Relaxed structures: Cr2Hf2C3

In Cr2Hf2C3, one Cr atom in 10 was replaced by Mn, Co or Mo. All runs used one cell of 35 atoms, in which the atoms and the lattice relaxed.

Cr2Hf2C3 (P-1), relaxed in PBEsol:
{"group": "P-1", "cell": {"a": 3.077, "b": 5.177, "c": 5.546, "alpha": 70.24, "beta": 73.9, "gamma": 89.99}, "sites": [["C", "1a", 0, 0, 0], ["C", "2i", 0.245, 0.7364, 0.51], ["Cr", "2i", 0.1556, 0.3344, 0.6888], ["Hf", "2i", 0.3903, 0.1689, 0.2192]]}

Cr2Hf2C3 (P-1), relaxed in HSE06:
{"group": "P-1", "cell": {"a": 3.095, "b": 5.182, "c": 5.554, "alpha": 110.0, "beta": 106.17, "gamma": 90.0}, "sites": [["C", "1a", 0, 0, 0], ["C", "2i", 0.2453, 0.7328, 0.4902], ["Cr", "2i", 0.1571, 0.3326, 0.3135], ["Hf", "2i", 0.3913, 0.1685, 0.7825]]}

Mn substituting for Cr in Cr2Hf2C3 (P-1), 1 in 10, spin-polarized, relaxed in PBEsol:
35
Lattice="5.3231 4.6143 -0.0257 3.5082 -4.6148 4.8243 1.8145 -6.1514 -4.8478" pbc="T T T"
C 1.821 -6.152 -4.835
Hf 5.671 -3.075 -4.044
C 4.047 -4.602 -3.582
Mn 2.884 -6.15 -3.243
Cr 2.871 -3.066 -3.239
Cr 4.262 -7.676 -1.644
Cr 4.265 -4.624 -1.647
Cr 4.27 -1.536 -1.637
C 3.07 -6.151 -1.305
C 8.41 -4.612 -1.314
C 3.082 -3.079 -1.293
C 3.081 -0.001 -1.286
Hf 6.796 -6.15 -0.853
Hf 6.79 -3.076 -0.852
Hf 6.792 -0.002 -0.852
Hf 1.473 -1.541 -0.823
C 5.324 -7.689 -0.029
C 5.32 -4.615 -0.03
C 5.321 -1.536 -0.022
C 5.324 1.537 -0.019
Hf 3.848 -6.151 0.801
Hf 9.176 -4.611 0.778
Hf 3.854 -3.077 0.799
Hf 3.84 -0.001 0.809
C 7.566 -6.148 1.24
C 7.56 -3.077 1.238
C 7.565 -0.003 1.241
C 2.231 -1.549 1.268
Cr 6.374 -4.614 1.59
Cr 6.376 -1.538 1.592
Cr 6.379 1.527 1.59
Cr 7.781 -3.08 3.185
Cr 7.791 -0.002 3.198
C 6.597 -1.537 3.537
Hf 4.982 -3.077 4

Mn substituting for Cr in Cr2Hf2C3 (P-1), 1 in 10, spin-polarized, relaxed in HSE06 (doubtful):
35
Lattice="5.3224 4.7314 0.0648 3.5903 -4.7316 4.9945 1.7337 -6.3102 -4.932" pbc="T T T"
Hf 5.604 -3.142 -4.119
C 3.989 -4.69 -3.586
Mn 2.685 -6.31 -3.208
Cr 2.799 -3.16 -3.234
Cr 4.311 -7.869 -1.643
Cr 4.3 -4.763 -1.645
Cr 4.294 -1.553 -1.635
C 3.085 -3.148 -1.295
C 3.073 -0.007 -1.27
C 3.084 -6.306 -1.247
C 8.401 -4.745 -1.23
Hf 1.466 -1.573 -0.769
Hf 6.783 -6.311 -0.701
Hf 6.8 -3.156 -0.706
Hf 6.799 -0.001 -0.699
C 5.339 -7.889 0.104
C 5.324 -4.738 0.083
C 5.323 -1.579 0.07
C 5.332 1.58 0.079
Hf 3.862 -6.313 0.845
Hf 3.866 -3.166 0.806
Hf 3.836 0.001 0.845
Hf 9.169 -4.739 0.885
C 2.264 -1.617 1.349
C 7.559 -6.321 1.416
C 7.568 -3.153 1.407
C 7.554 0.001 1.411
Cr 6.35 -4.721 1.778
Cr 6.347 -1.599 1.766
Cr 6.371 1.597 1.76
Cr 7.901 -3.167 3.347
Cr 7.848 -0.004 3.335
C 6.667 -1.565 3.705
Hf 5.066 -3.152 4.224
C 8.88 0.002 4.997

Co substituting for Cr in Cr2Hf2C3 (P-1), 1 in 10, relaxed in PBEsol:
35
Lattice="5.3095 4.625 -0.0305 3.4942 -4.6249 4.8252 1.8129 -6.164 -4.8517" pbc="T T T"
Hf 5.678 -3.071 -4.054
C 4.038 -4.579 -3.584
Cr 2.888 -3.053 -3.251
Co 2.867 -6.164 -3.243
Cr 4.234 -7.678 -1.656
Cr 4.248 -4.641 -1.663
Cr 4.26 -1.529 -1.639
C 3.051 -6.163 -1.311
C 8.385 -4.619 -1.326
C 3.07 -3.085 -1.305
C 3.066 -0.001 -1.276
Hf 6.777 -6.16 -0.861
Hf 6.767 -3.083 -0.855
Hf 6.773 -0.002 -0.853
Hf 1.47 -1.547 -0.812
C 10.611 -6.16 -0.057
C 5.313 -7.701 -0.037
C 5.302 -4.63 -0.041
C 5.301 -1.538 -0.022
C 5.312 1.539 -0.013
Hf 3.841 -6.164 0.806
Hf 9.154 -4.618 0.764
Hf 3.854 -3.093 0.781
Hf 3.811 -0.001 0.82
C 7.55 -6.15 1.234
C 7.54 -3.083 1.233
C 7.547 -0.011 1.23
C 2.227 -1.584 1.277
Cr 6.353 -4.615 1.596
Cr 6.358 -1.554 1.591
Cr 6.382 1.517 1.583
Cr 7.76 -3.092 3.182
Cr 7.768 -0.013 3.187
C 6.58 -1.543 3.538
Hf 4.966 -3.081 4.011

Co substituting for Cr in Cr2Hf2C3 (P-1), 1 in 10, relaxed in HSE06:
35
Lattice="5.3186 4.6454 -0.0494 3.4816 -4.6436 4.8158 1.8318 -6.1896 -4.8613" pbc="T T T"
Hf 5.706 -3.083 -4.078
C 4.059 -4.598 -3.587
Cr 2.927 -3.086 -3.27
Co 2.856 -6.186 -3.249
Cr 4.234 -7.706 -1.663
Cr 4.259 -4.659 -1.675
Cr 4.269 -1.542 -1.659
C 8.4 -4.633 -1.371
C 3.093 -6.187 -1.322
C 3.084 -3.101 -1.329
C 3.082 -0.008 -1.295
Hf 6.783 -6.181 -0.881
Hf 6.775 -3.095 -0.875
Hf 6.777 0.002 -0.876
Hf 1.466 -1.554 -0.82
C 5.324 -7.737 -0.054
C 5.313 -4.65 -0.055
C 5.308 -1.543 -0.041
C 5.32 1.55 -0.029
Hf 9.175 -4.631 0.724
Hf 3.855 -6.181 0.802
Hf 3.856 -3.11 0.76
Hf 3.811 -0.006 0.813
C 7.551 -6.167 1.22
C 7.542 -3.087 1.222
C 7.548 -0.012 1.208
C 2.223 -1.596 1.283
Cr 6.373 -4.635 1.578
Cr 6.372 -1.561 1.562
Cr 6.402 1.545 1.559
Cr 7.732 -3.104 3.164
Cr 7.744 -0.012 3.159
C 6.583 -1.544 3.5
Hf 4.954 -3.1 3.994
C 8.789 0.006 4.736

Mo substituting for Cr in Cr2Hf2C3 (P-1), 1 in 10, relaxed in PBEsol:
35
Lattice="5.3407 4.6277 -0.0011 3.5422 -4.6282 4.8809 1.7988 -6.17 -4.8808" pbc="T T T"
Hf 5.653 -3.082 -4.087
C 4.079 -4.601 -3.597
Mo 2.79 -6.168 -3.216
Cr 2.859 -3.095 -3.242
Cr 4.293 -7.732 -1.611
Cr 4.298 -4.611 -1.609
Cr 4.296 -1.547 -1.643
C 8.416 -4.629 -1.297
C 3.102 -3.081 -1.284
C 3.098 -0.002 -1.292
C 3.129 -6.17 -1.195
Hf 6.809 -6.173 -0.808
Hf 6.821 -3.088 -0.801
Hf 1.485 -1.549 -0.837
Hf 6.821 0.006 -0.804
C 5.342 -7.718 0.012
C 5.347 -4.629 0.015
C 5.343 -1.543 -0.002
C 5.339 1.547 -0.011
Hf 9.19 -4.628 0.803
Hf 3.871 -3.088 0.819
Hf 3.871 0.001 0.801
Hf 3.878 -6.171 0.852
C 7.585 -6.173 1.285
C 7.591 -3.085 1.296
C 2.28 -1.571 1.282
C 7.585 0.003 1.281
Cr 6.405 -4.629 1.638
Cr 6.399 -1.548 1.626
Cr 6.396 1.557 1.625
Cr 7.821 -3.086 3.243
Cr 7.786 0.004 3.214
C 6.622 -1.543 3.577
Hf 5.023 -3.081 4.045
C 8.846 0.001 4.784

Mo substituting for Cr in Cr2Hf2C3 (P-1), 1 in 10, relaxed in HSE06:
35
Lattice="5.3534 4.6557 -0.0122 3.5395 -4.6551 4.8647 1.8124 -6.2066 -4.8763" pbc="T T T"
Hf 5.684 -3.102 -4.085
C 4.093 -4.623 -3.585
Cr 2.887 -3.114 -3.254
Mo 2.823 -6.202 -3.224
Cr 4.288 -7.781 -1.603
Cr 4.292 -4.633 -1.602
Cr 4.299 -1.559 -1.641
C 8.442 -4.658 -1.328
C 3.118 -3.095 -1.306
C 3.114 -0.002 -1.31
C 3.144 -6.207 -1.214
Hf 6.813 -6.21 -0.822
Hf 6.828 -3.108 -0.818
Hf 1.478 -1.557 -0.843
Hf 6.826 0.007 -0.82
C 5.352 -7.766 -0.002
C 5.358 -4.655 0.005
C 5.358 -1.551 -0.011
C 5.351 1.558 -0.021
Hf 3.895 -6.207 0.841
Hf 9.219 -4.653 0.787
Hf 3.886 -3.103 0.81
Hf 3.886 0 0.795
C 7.591 -6.21 1.285
C 7.6 -3.105 1.294
C 2.279 -1.583 1.287
C 7.596 0.003 1.278
Cr 6.43 -4.653 1.612
Cr 6.43 -1.559 1.599
Cr 6.43 1.572 1.596
Cr 7.812 -3.107 3.231
Cr 7.773 0.005 3.199
C 6.635 -1.549 3.542
Hf 5.019 -3.096 4.025
C 8.855 0.002 4.752
